Relaxed surfaces of KAs3Hf2 (P-3m1)

Miller indices refer to the conventional cell with roughly a = 3.8 Å, c = 11.2 Å. A slab's termination, or an adsorbate's site, needn't be the most stable one. Unless it was free, the lattice is the bulk crystal's, which may come from another functional.

A (0001) slab (6 As, 4 Hf and 2 K atoms), relaxed in RPBE:
12
Lattice="3.9321 0 0 0 6.8106 0 0 0 26.7644" pbc="T T F"
K 0 6.781 8.096
As 0 2.308 10.241
As 1.966 5.634 10.273
Hf 1.966 1.149 11.68
Hf 0 4.519 11.731
As 0 0.014 13.37
As 1.966 3.392 13.394
Hf 1.966 5.697 15.033
Hf 0 2.256 15.085
As 1.966 1.097 16.523
As 0 4.582 16.492
K 1.966 3.435 18.668

A (0001) slab with H added as an adsorbate (12 As, 1 H, 8 Hf and 4 K atoms), relaxed in RPBE with the first 18 atoms held:
25
Lattice="3.9321 6.8106 0 -3.9321 6.8106 0 0 0 26.7644" pbc="T T F"
K 0 6.781 6.846
K 0 13.591 6.846
As 0 2.308 8.991
As -1.966 5.634 9.023
As 1.966 5.634 9.023
As 0 9.119 8.991
Hf -1.966 7.96 10.43
Hf 1.966 7.96 10.43
Hf 0 4.519 10.481
Hf 0 11.33 10.481
As 0 0.014 12.12
As 0 6.824 12.12
As -1.966 10.202 12.144
As 1.966 10.202 12.144
Hf 0 2.256 13.835
Hf -1.966 5.697 13.783
Hf 1.966 5.697 13.783
Hf 0 9.067 13.835
As 0.011 4.589 15.258
As -1.966 7.903 15.296
As 1.966 7.923 15.299
As -0.011 11.399 15.258
H 1.966 7.772 16.843
K -1.966 10.204 17.442
K -1.966 3.694 17.481

A (0001) slab with H added as an adsorbate (12 As, 1 H, 8 Hf and 4 K atoms), relaxed in RPBE with the first 18 atoms held:
25
Lattice="3.9321 6.8106 0 -3.9321 6.8106 0 0 0 26.7644" pbc="T T F"
K 0 6.781 6.846
K 0 13.591 6.846
As 0 2.308 8.991
As -1.966 5.634 9.023
As 1.966 5.634 9.023
As 0 9.119 8.991
Hf -1.966 7.96 10.43
Hf 1.966 7.96 10.43
Hf 0 4.519 10.481
Hf 0 11.33 10.481
As 0 0.014 12.12
As 0 6.824 12.12
As -1.966 10.202 12.144
As 1.966 10.202 12.144
Hf 0 2.256 13.835
Hf -1.966 5.697 13.783
Hf 1.966 5.697 13.783
Hf 0 9.067 13.835
As 0.017 4.552 15.279
As 1.966 7.922 15.296
As -0.017 11.362 15.279
As -1.966 8.163 15.523
H -1.966 6.557 15.694
K 1.966 10.198 17.467
K 1.966 5.655 17.603

A (0001) slab with H added as an adsorbate (12 As, 1 H, 8 Hf and 4 K atoms), relaxed in RPBE with the first 18 atoms held:
25
Lattice="3.9321 6.8106 0 -3.9321 6.8106 0 0 0 26.7644" pbc="T T F"
K 0 6.781 6.846
K 0 13.591 6.846
As 0 2.308 8.991
As -1.966 5.634 9.023
As 1.966 5.634 9.023
As 0 9.119 8.991
Hf -1.966 7.96 10.43
Hf 1.966 7.96 10.43
Hf 0 4.519 10.481
Hf 0 11.33 10.481
As 0 0.014 12.12
As 0 6.824 12.12
As -1.966 10.202 12.144
As 1.966 10.202 12.144
Hf 0 2.256 13.835
Hf -1.966 5.697 13.783
Hf 1.966 5.697 13.783
Hf 0 9.067 13.835
As 0 4.581 15.255
As 0 11.391 15.251
As -1.954 7.856 15.419
As 1.954 7.856 15.419
H 0 1.222 15.53
K -1.973 3.527 17.461
K 1.973 3.527 17.461

A (0001) slab with OH added as an adsorbate (12 As, 1 H, 8 Hf, 4 K and 1 O atoms), relaxed in RPBE with the first 18 atoms held:
26
Lattice="3.9321 6.8106 0 -3.9321 6.8106 0 0 0 26.7644" pbc="T T F"
K 0 6.781 6.846
K 0 13.591 6.846
As 0 2.308 8.991
As -1.966 5.634 9.023
As 1.966 5.634 9.023
As 0 9.119 8.991
Hf -1.966 7.96 10.43
Hf 1.966 7.96 10.43
Hf 0 4.519 10.481
Hf 0 11.33 10.481
As 0 0.014 12.12
As 0 6.824 12.12
As -1.966 10.202 12.144
As 1.966 10.202 12.144
Hf 0 2.256 13.835
Hf -1.966 5.697 13.783
Hf 1.966 5.697 13.783
Hf 0 9.067 13.835
As 0 4.57 15.19
As -1.966 7.923 15.241
As 1.965 7.923 15.241
As 0 11.376 15.217
K -1.881 3.444 17.824
K 1.88 3.445 17.824
O -0.001 3.407 19.405
H 0.002 3.413 20.372

A (0001) slab (12 As, 8 Hf and 4 K atoms), relaxed in RPBE with the first 18 atoms held:
24
Lattice="3.9321 6.8106 0 -3.9321 6.8106 0 0 0 26.7644" pbc="T T F"
K 0 6.781 6.846
K 0 13.591 6.846
As 0 2.308 8.991
As -1.966 5.634 9.023
As 1.966 5.634 9.023
As 0 9.119 8.991
Hf -1.966 7.96 10.43
Hf 1.966 7.96 10.43
Hf 0 4.519 10.481
Hf 0 11.33 10.481
As 0 0.014 12.12
As 0 6.824 12.12
As -1.966 10.202 12.144
As 1.966 10.202 12.144
Hf 0 2.256 13.835
Hf -1.966 5.697 13.783
Hf 1.966 5.697 13.783
Hf 0 9.067 13.835
As 0 4.583 15.24
As 0 11.394 15.24
As -1.966 7.909 15.272
As 1.966 7.909 15.272
K -1.966 3.444 17.421
K 1.966 3.444 17.421
